Relaxed structures from a DFT study of an ordered monolayer of the silanetriol C11H26O4Si (O-H* + R-Si(OH)3 → O-Si(OH)2R* + H2O, R = 11-hydroxyundecyl) on β-Si3N4(0001) with 6.0 OH and 6.0 NH per nm²

They can include metastable forms, forms that only their symmetry keeps from distorting, and reference structures, such as a clean host or a free molecule. Many lattices were held, and may come from another functional. Learned potentials proposed many of the starting structures, and made any amorphous part.

A slab (22 C, 60 H, 20 N, 9 O and 17 Si atoms), relaxed in rev-vdW-DF2 with the first 20 atoms held:
128
Lattice="6.5791 3.7984 0 -6.5791 3.7984 0 0 0 48" pbc="T T F"
H 1.971 1.461 1
H 4.328 4.775 1
H 0.28 5.159 1
H -0.657 2.727 1.36
H -3.89 3.005 1.359
H -2.033 5.664 1.36
Si 1.52 2.207 2.197
N -0.203 2.392 2.197
N -4.406 2.779 2.197
N 2.193 3.798 2.197
Si 3.908 4.011 2.197
Si 1.152 5.177 2.197
N -1.97 6.225 2.197
N 1.97 1.372 3.649
Si -1.152 2.42 3.649
Si -3.908 3.586 3.649
N -2.193 3.798 3.649
N 4.406 4.818 3.649
N 0.203 5.205 3.649
Si -1.52 5.389 3.649
Si 1.517 2.207 5.113
N -0.214 2.399 5.105
N -4.408 2.794 5.116
N 2.197 3.801 5.13
Si 3.916 4.007 5.107
Si 1.15 5.181 5.114
N -1.958 6.214 5.112
N 1.981 1.397 6.578
Si -1.151 2.43 6.575
Si -3.937 3.593 6.598
N 4.404 4.83 6.557
N 0.205 5.163 6.575
Si -1.514 5.392 6.59
N -2.21 3.802 6.702
N -0.138 2.41 7.957
N -4.507 2.748 7.983
Si 3.919 4.054 8.015
Si 1.126 5.129 8.049
N -1.963 6.294 7.984
Si 1.552 2.213 8.052
N 2.23 3.804 8.176
H -0.576 2.853 8.766
H -2.202 5.693 8.784
H -4.02 2.995 8.853
O 0.24 4.948 9.444
O 4.466 4.893 9.363
O 1.988 1.495 9.475
H 5.93 4.048 9.819
H -5.176 4.571 9.819
O -0.023 7.4 10.445
H 2.373 3.591 10.587
O -3.585 2.848 10.744
Si -0.307 5.796 10.737
H -3.099 3.706 10.803
O -1.933 5.406 10.814
Si 3.885 5.258 10.878
H -2.561 6.098 11.134
O 2.96 3.94 11.298
H -0.9 2.681 12.017
H -0.723 0.955 12.316
C -1.468 1.759 12.25
H 0.768 4.345 12.444
C 0.446 5.399 12.389
H 1.369 5.996 12.472
H -0.978 6.702 13.437
H -2.899 2.79 13.54
C -2.219 1.919 13.588
H -1.307 4.982 13.616
C -0.485 5.721 13.573
H 3.709 4.837 13.75
H -0.662 2.964 14.685
C -1.303 2.07 14.805
H -0.612 1.206 14.855
C 0.275 5.735 14.9
H 1.039 6.537 14.865
H 0.842 4.788 15.005
H -1.209 6.856 16.014
C -2.102 2.168 16.106
H -2.771 3.05 16.055
C -0.612 5.93 16.128
H -1.347 5.104 16.186
H 3.806 5.088 16.181
H -0.59 3.137 17.323
H -0.581 1.374 17.427
C -1.253 2.253 17.374
C 0.189 5.995 17.428
H 0.887 6.855 17.385
H 0.83 5.094 17.506
C -2.104 2.319 18.644
H -2.774 3.201 18.589
H 5.264 3.206 18.615
H -1.375 5.243 18.715
H 3.805 5.236 18.677
C -0.677 6.102 18.68
C -1.292 2.38 19.937
H -0.644 3.277 19.927
H -0.604 1.513 19.978
H 0.795 5.256 20.022
C 0.135 6.145 19.974
H 0.812 7.021 19.956
C -2.163 2.39 21.194
H -2.859 3.251 21.157
H 5.188 3.29 21.18
H -1.42 5.326 21.232
H 3.775 5.284 21.198
C -0.737 6.197 21.227
H -0.598 1.631 22.477
C -1.356 2.439 22.491
H -0.785 3.385 22.535
C 0.056 6.226 22.534
H 0.728 7.107 22.534
H 0.72 5.341 22.585
C -2.216 2.284 23.746
H 5.037 3.331 23.672
H 3.847 5.105 23.717
H -3.012 3.05 23.771
H -1.49 5.371 23.799
C -0.851 6.272 23.763
H -0.4 1.888 24.865
C -1.396 2.344 25.029
H -5.988 3.468 25.043
C -0.096 6.394 25.084
H 0.535 5.504 25.25
H -1.241 3.388 25.352
O -2.094 1.607 26.064
H 5.131 3.546 26.158
O -0.971 6.483 26.208
H -1.859 1.983 26.931

A slab (22 C, 60 H, 20 N, 9 O and 17 Si atoms), relaxed in rev-vdW-DF2 with the first 20 atoms held:
128
Lattice="6.5791 3.7984 0 -6.5791 3.7984 0 0 0 48" pbc="T T F"
H 1.971 1.461 1
H 4.328 4.775 1
H 0.28 5.159 1
H -0.657 2.727 1.36
H -3.89 3.005 1.359
H -2.033 5.664 1.36
Si 1.52 2.207 2.197
N -0.203 2.392 2.197
N -4.406 2.779 2.197
N 2.193 3.798 2.197
Si 3.908 4.011 2.197
Si 1.152 5.177 2.197
N -1.97 6.225 2.197
N 1.97 1.372 3.649
Si -1.152 2.42 3.649
Si -3.908 3.586 3.649
N -2.193 3.798 3.649
N 4.406 4.818 3.649
N 0.203 5.205 3.649
Si -1.52 5.389 3.649
Si 1.517 2.203 5.116
N -0.216 2.38 5.114
N -4.402 2.796 5.113
N 2.188 3.801 5.13
Si 3.908 4.009 5.113
Si 1.152 5.187 5.107
N -1.969 6.213 5.104
N 2.007 1.396 6.577
Si -1.143 2.39 6.596
Si -3.908 3.592 6.589
N 4.376 4.816 6.579
N 0.197 5.202 6.558
Si -1.527 5.386 6.575
N -2.184 3.783 6.698
N -0.128 2.315 7.979
N -4.459 2.752 7.985
Si 1.112 5.173 8.015
N -2.025 6.272 7.955
Si 1.572 2.206 8.054
Si 3.884 4.035 8.052
N 2.166 3.828 8.181
H -0.58 2.625 8.849
H -3.829 2.858 8.79
H -2.173 5.672 8.768
O 0.107 5.245 9.355
O 2.156 1.523 9.451
O 4.289 4.767 9.479
H -1.373 0.832 9.827
H 0.113 6.937 9.879
O -6.394 3.875 10.538
H 2.318 4.068 10.572
O -0.62 3.063 10.698
H -1.598 3.028 10.823
Si -4.858 4.451 10.775
O -3.721 3.228 10.862
Si 0.106 4.542 10.86
H 2.553 6.122 11.121
O 1.72 4.436 11.264
H -1.557 6.06 11.941
H 1.263 2.518 12.33
C -0.73 5.409 12.277
C 1.789 1.561 12.399
H 2.846 1.815 12.604
H 0.01 6.087 12.728
H -2.163 3.931 12.998
H 0.139 0.532 13.342
C -1.212 4.386 13.33
H -0.498 3.546 13.405
C 1.2 0.754 13.565
H -4.871 3.572 13.661
C -1.384 4.98 14.729
H -2.041 5.87 14.682
H 0.782 2.469 14.824
C 1.261 1.476 14.915
H -0.403 5.346 15.09
H 2.313 1.673 15.19
H -2.963 3.662 15.402
H -0.481 0.488 15.719
H -1.338 3.046 15.698
C -1.95 3.968 15.727
C 0.573 0.667 16.013
H -5.539 3.461 16.067
C -2.011 4.49 17.162
H -2.553 5.456 17.182
C 0.597 1.297 17.405
H 0.114 2.292 17.376
H -0.984 4.715 17.515
H 1.643 1.477 17.719
H -3.707 3.299 17.781
H -2.145 2.546 18.107
C -2.679 3.515 18.132
H 5.425 4.042 18.11
C -0.107 0.41 18.433
H 0.366 7.005 18.426
C -2.735 4.028 19.571
H -3.247 5.01 19.593
C -0.106 0.953 19.861
H -0.577 1.955 19.878
H -1.705 4.219 19.935
H 0.936 1.105 20.202
H -4.469 2.877 20.166
H -2.928 2.083 20.498
C -3.439 3.064 20.526
H 4.696 3.692 20.484
C 5.74 3.827 20.833
H -0.382 6.617 20.799
C -3.487 3.564 21.971
H -4.006 4.541 22.009
C -0.857 0.532 22.275
H -1.24 1.571 22.293
H -2.456 3.757 22.324
H 1.369 6.185 22.592
H 0.179 0.593 22.66
H 3.822 3.462 22.836
C -4.168 2.571 22.913
H 2.929 5.397 22.854
C 4.865 3.471 23.205
H -1.374 6.217 23.185
C -4.165 3.031 24.358
H -4.8 3.927 24.487
H -1.719 1.294 24.645
C 4.863 3.984 24.648
H -3.14 3.299 24.678
H 5.789 3.667 25.16
O 1.906 5.742 25.169
H 3.024 4.121 25.305
O 3.767 3.486 25.42
H 1.791 6.061 26.082

A slab (22 C, 60 H, 20 N, 9 O and 17 Si atoms), relaxed in rev-vdW-DF2 with the first 20 atoms held:
128
Lattice="6.5791 3.7984 0 -6.5791 3.7984 0 0 0 48" pbc="T T F"
H 1.971 1.461 1
H 4.328 4.775 1
H 0.28 5.159 1
H -0.657 2.727 1.36
H -3.89 3.005 1.359
H -2.033 5.664 1.36
Si 1.52 2.207 2.197
N -0.203 2.392 2.197
N -4.406 2.779 2.197
N 2.193 3.798 2.197
Si 3.908 4.011 2.197
Si 1.152 5.177 2.197
N -1.97 6.225 2.197
N 1.97 1.372 3.649
Si -1.152 2.42 3.649
Si -3.908 3.586 3.649
N -2.193 3.798 3.649
N 4.406 4.818 3.649
N 0.203 5.205 3.649
Si -1.52 5.389 3.649
Si 1.517 2.203 5.116
N -0.216 2.38 5.115
N -4.402 2.796 5.112
N 2.188 3.801 5.13
Si 3.908 4.009 5.113
Si 1.152 5.187 5.106
N -1.97 6.213 5.104
N 2.006 1.395 6.577
Si -1.143 2.39 6.597
Si -3.909 3.592 6.589
N 4.376 4.816 6.579
N 0.196 5.201 6.557
Si -1.527 5.386 6.575
N -2.184 3.782 6.697
N -0.128 2.314 7.981
N -4.46 2.751 7.984
Si 1.112 5.172 8.013
N -2.026 6.271 7.954
Si 1.572 2.206 8.054
Si 3.884 4.035 8.052
N 2.166 3.827 8.18
H -3.828 2.854 8.789
H -2.176 5.671 8.767
H -0.581 2.624 8.85
O 0.105 5.244 9.351
O 2.159 1.522 9.45
O 4.288 4.767 9.479
H -1.374 0.835 9.827
H 0.112 6.938 9.874
O -6.393 3.876 10.533
H 2.307 4.06 10.574
O -0.636 3.067 10.701
H -1.615 3.036 10.819
Si -4.857 4.447 10.773
O -3.719 3.224 10.859
Si 0.097 4.543 10.856
H 2.555 6.118 11.121
O 1.709 4.431 11.264
H -1.582 6.05 11.919
H 1.237 2.501 12.328
C -0.738 5.426 12.262
C 1.793 1.561 12.394
H 2.846 1.851 12.575
H -0.008 6.131 12.687
H -2.148 3.961 13.058
C -1.186 4.421 13.348
H 0.193 0.508 13.4
H -0.471 3.581 13.416
C 1.256 0.754 13.585
H -4.792 3.584 13.678
C -1.304 5.047 14.737
H -1.965 5.935 14.696
H 0.851 2.484 14.822
C 1.35 1.501 14.919
H -0.31 5.425 15.045
H 2.407 1.722 15.151
H -2.848 3.747 15.522
H -0.348 0.521 15.823
H -1.209 3.142 15.758
C -1.821 4.063 15.787
C 0.716 0.714 16.064
H -5.386 3.514 16.124
C -1.812 4.63 17.207
H -2.36 5.593 17.222
C 0.802 1.385 17.435
H 0.323 2.382 17.394
H -0.77 4.873 17.496
H 1.861 1.569 17.696
H -3.465 3.454 17.957
H -1.883 2.719 18.223
C -2.421 3.686 18.243
H 5.657 4.172 18.259
C 0.141 0.54 18.524
H 0.605 7.13 18.53
C -2.398 4.249 19.664
H -2.906 5.234 19.677
C 0.219 1.132 19.93
H -0.246 2.137 19.936
H -1.35 4.45 19.964
H 1.278 1.29 20.209
H -4.098 3.125 20.389
H -2.543 2.342 20.674
C -3.052 3.325 20.689
H 5.056 3.897 20.681
C 6.115 4.048 20.974
H -0.007 6.837 20.96
C -3.031 3.879 22.114
H -3.551 4.856 22.14
C -0.414 0.812 22.393
H -0.784 1.856 22.383
H -1.984 4.087 22.411
H 0.637 0.873 22.731
H 1.864 6.513 22.847
H -3.141 1.949 23.08
C -3.665 2.919 23.121
H 4.281 3.786 23.065
C 5.337 3.8 23.391
H -0.912 6.543 23.402
C -3.615 3.434 24.547
H -4.247 4.334 24.662
H -1.179 1.678 24.767
H -2.581 3.713 24.824
C 5.397 4.369 24.812
H -0.238 0.266 25.298
O -4.095 2.378 25.415
O 4.329 3.91 25.643
H 3.592 4.555 25.552
H -4.19 2.733 26.318

A slab (11 C, 36 H, 20 N, 6 O and 16 Si atoms), relaxed in rev-vdW-DF2 with the first 20 atoms held:
89
Lattice="6.5791 3.7984 0 -6.5791 3.7984 0 0 0 48" pbc="T T F"
H 1.971 1.461 1
H 4.328 4.775 1
H 0.28 5.159 1
H -0.657 2.727 1.36
H -3.89 3.005 1.359
H -2.033 5.664 1.36
Si 1.52 2.207 2.197
N -0.203 2.392 2.197
N -4.406 2.779 2.197
N 2.193 3.798 2.197
Si 3.908 4.011 2.197
Si 1.152 5.177 2.197
N -1.97 6.225 2.197
N 1.97 1.372 3.649
Si -1.152 2.42 3.649
Si -3.908 3.586 3.649
N -2.193 3.798 3.649
N 4.406 4.818 3.649
N 0.203 5.205 3.649
Si -1.52 5.389 3.649
Si 1.51 2.203 5.108
N -0.219 2.392 5.107
N -4.393 2.79 5.113
N 2.192 3.795 5.13
Si 3.912 4.007 5.112
Si 1.156 5.185 5.114
N -1.961 6.213 5.115
N 1.959 1.374 6.566
Si -1.155 2.41 6.58
Si -3.905 3.595 6.587
N 4.384 4.822 6.572
N 0.226 5.212 6.582
Si -1.5 5.399 6.592
N -2.185 3.803 6.684
Si 1.555 2.212 8.033
N -0.156 2.397 7.98
N -4.405 2.751 8.024
Si 3.908 4.025 8.049
N -1.964 6.286 7.981
Si 1.138 5.165 8.057
N 2.203 3.803 8.181
H -3.614 2.653 8.677
H -0.51 3.01 8.723
H -1.867 5.765 8.856
H -4.72 4.207 9.284
O 2.013 1.381 9.394
O 4.28 4.871 9.436
O 0.171 5.134 9.385
H -1.366 1.347 9.558
H 1.032 2.369 10.665
H 2.837 4.892 10.807
O 0.305 2.97 10.949
Si 0.529 4.609 10.947
H -2.518 4.722 11.013
O 2.047 5.088 11.357
H -0.797 6.436 11.862
H -4.904 4.665 12.045
C -2.107 4.698 12.042
C -0.716 5.356 12.09
H -2.021 3.629 12.312
H 3.369 2.65 12.673
H -0.672 1.299 12.902
C -3.091 5.391 12.986
C -4.468 4.732 13.059
H -0.327 5.298 13.123
H -4.364 3.685 13.399
H 1.16 2.764 13.699
H 3.544 5.379 13.772
C -0.287 1.181 13.934
C 1.152 1.693 13.977
H -2.643 5.424 13.999
H 6.268 3.895 14.151
H 1.215 5.654 14.545
H -1.18 3 14.713
C 3.912 5.226 14.805
C -1.22 1.91 14.902
H 1.534 1.647 15.018
H 3.875 4.132 14.972
H -3.543 3.22 15.637
C 1.513 5.477 15.593
C -3.616 2.125 15.781
H 1.421 4.389 15.764
H -0.852 1.776 15.939
O -0.792 5.747 16.176
H -5.962 3.499 16.34
C 0.537 6.204 16.498
H -1.437 6.288 16.666
H -3.289 1.93 16.821
H 0.769 5.997 17.562

A slab (11 C, 36 H, 20 N, 6 O and 16 Si atoms), relaxed in rev-vdW-DF2 with the first 20 atoms held:
89
Lattice="6.5791 3.7984 0 -6.5791 3.7984 0 0 0 48" pbc="T T F"
H 1.971 1.461 1
H 4.328 4.775 1
H 0.28 5.159 1
H -0.657 2.727 1.36
H -3.89 3.005 1.359
H -2.033 5.664 1.36
Si 1.52 2.207 2.197
N -0.203 2.392 2.197
N -4.406 2.779 2.197
N 2.193 3.798 2.197
Si 3.908 4.011 2.197
Si 1.152 5.177 2.197
N -1.97 6.225 2.197
N 1.97 1.372 3.649
Si -1.152 2.42 3.649
Si -3.908 3.586 3.649
N -2.193 3.798 3.649
N 4.406 4.818 3.649
N 0.203 5.205 3.649
Si -1.52 5.389 3.649
Si 1.505 2.202 5.113
N -0.222 2.401 5.108
N -4.396 2.792 5.114
N 2.191 3.795 5.141
Si 3.914 4.004 5.11
Si 1.154 5.188 5.122
N -1.959 6.213 5.104
N 1.909 1.369 6.584
Si -1.169 2.415 6.573
Si -3.914 3.607 6.585
N 4.406 4.802 6.574
N 0.229 5.234 6.603
Si -1.501 5.397 6.577
N -2.194 3.806 6.651
N -0.199 2.453 8.013
N -4.365 2.747 8.027
Si 3.888 4.003 8.038
N -2.056 6.231 7.953
Si 1.52 2.222 8.061
Si 1.148 5.191 8.092
N 2.183 3.807 8.21
H -3.567 2.655 8.674
H -0.534 3.19 8.65
H -2.258 5.585 8.728
H -1.282 1.48 9.168
H -4.762 4.158 9.172
O 1.957 1.324 9.374
O 4.426 4.837 9.372
O 0.226 5.229 9.423
O -2 4.384 10.319
H 5.052 3.654 10.623
H -2.899 4.663 10.585
Si -0.683 5.293 10.802
H 0.95 2.819 11.019
O -1.098 6.811 11.24
H -4.427 4.578 11.915
C 0.57 3.031 12.034
H -0.363 2.446 12.142
C 0.267 4.529 12.192
H 1.218 5.095 12.264
H -2.846 2.693 12.763
H 2.554 3.107 12.878
C 1.614 2.544 13.042
C -4.672 4.844 12.961
H -0.268 4.713 13.141
H -5.591 4.273 13.191
H 5.122 4.555 13.658
H -2.636 5.013 13.671
C -3.195 2.923 13.791
C -3.539 4.41 13.891
H 2.457 6.13 13.928
H 1.276 2.789 14.069
H -0.009 6.497 14.46
H -1.224 3.063 14.685
C 4.773 4.776 14.685
C -2.146 2.463 14.804
H 3.853 4.173 14.826
H -3.813 4.655 14.936
H 1.544 4.747 15.364
C -0.375 6.635 15.495
H 0.152 1.139 15.595
H -1.269 5.994 15.601
C -0.752 0.508 15.691
H -2.509 2.676 15.828
O 1.088 4.784 16.226
H -4.998 3.017 16.423
C 0.697 6.149 16.463
H -1.128 0.667 16.719
H 0.319 6.165 17.498

A slab (11 C, 36 H, 20 N, 6 O and 16 Si atoms), relaxed in rev-vdW-DF2 with the first 20 atoms held:
89
Lattice="6.5791 3.7984 0 -6.5791 3.7984 0 0 0 48" pbc="T T F"
H 1.971 1.461 1
H 4.328 4.775 1
H 0.28 5.159 1
H -0.657 2.727 1.36
H -3.89 3.005 1.359
H -2.033 5.664 1.36
Si 1.52 2.207 2.197
N -0.203 2.392 2.197
N -4.406 2.779 2.197
N 2.193 3.798 2.197
Si 3.908 4.011 2.197
Si 1.152 5.177 2.197
N -1.97 6.225 2.197
N 1.97 1.372 3.649
Si -1.152 2.42 3.649
Si -3.908 3.586 3.649
N -2.193 3.798 3.649
N 4.406 4.818 3.649
N 0.203 5.205 3.649
Si -1.52 5.389 3.649
Si 1.51 2.205 5.107
N -0.219 2.397 5.106
N -4.393 2.789 5.112
N 2.19 3.798 5.133
Si 3.912 4.005 5.112
Si 1.151 5.188 5.121
N -1.96 6.213 5.113
N 1.957 1.376 6.566
Si -1.154 2.414 6.581
Si -3.911 3.597 6.581
N 4.394 4.816 6.571
N 0.225 5.239 6.594
Si -1.501 5.397 6.592
N -2.193 3.803 6.682
Si 1.543 2.232 8.024
N -0.143 2.439 7.954
N -4.399 2.755 8.037
Si 3.906 4.033 8.042
N -1.998 6.265 7.991
Si 1.126 5.164 8.092
N 2.202 3.811 8.18
H -3.58 2.604 8.645
H -0.575 2.848 8.785
H -2.256 5.65 8.768
H -4.659 4.156 9.098
O 4.375 4.934 9.337
O 1.973 1.328 9.36
O 0.234 5.077 9.465
H -0.317 5.802 9.835
H 0.59 1.431 10.484
Si 4.936 4.669 10.876
H -3.104 3.517 10.988
O -0.188 1.57 11.081
O 5.117 3.012 11.052
H -2.212 6.305 11.42
H 2.729 5.018 11.841
H 2.3 1.825 11.996
C -2.893 3.167 12.018
C 3.734 5.425 12.064
H -1.899 3.575 12.284
H -4.946 3.298 12.669
H 0.777 3.639 12.846
C -3.962 3.712 12.966
C -4.07 5.236 13.012
H 3.972 5.111 13.095
H -3.104 5.67 13.341
H 0.476 1.34 13.707
H -0.611 5.57 13.716
C 1.094 3.395 13.879
C 1.395 1.901 13.954
H -3.759 3.325 13.983
H 2.013 3.981 14.069
H 4.58 3.667 14.474
H -0.918 3.261 14.685
C -0.297 5.337 14.753
C 0.008 3.843 14.858
H 0.634 5.915 14.913
H 1.662 1.623 14.995
C 4.88 3.505 15.524
H -2.29 5.217 15.588
H 5.782 4.122 15.688
C -1.373 5.823 15.725
H 0.321 3.601 15.894
O 3.5 5.382 16.064
H 2.856 3.393 16.279
C 3.765 4.01 16.42
H 2.732 5.695 16.576
H -1.042 5.644 16.766
H 4.063 3.938 17.485
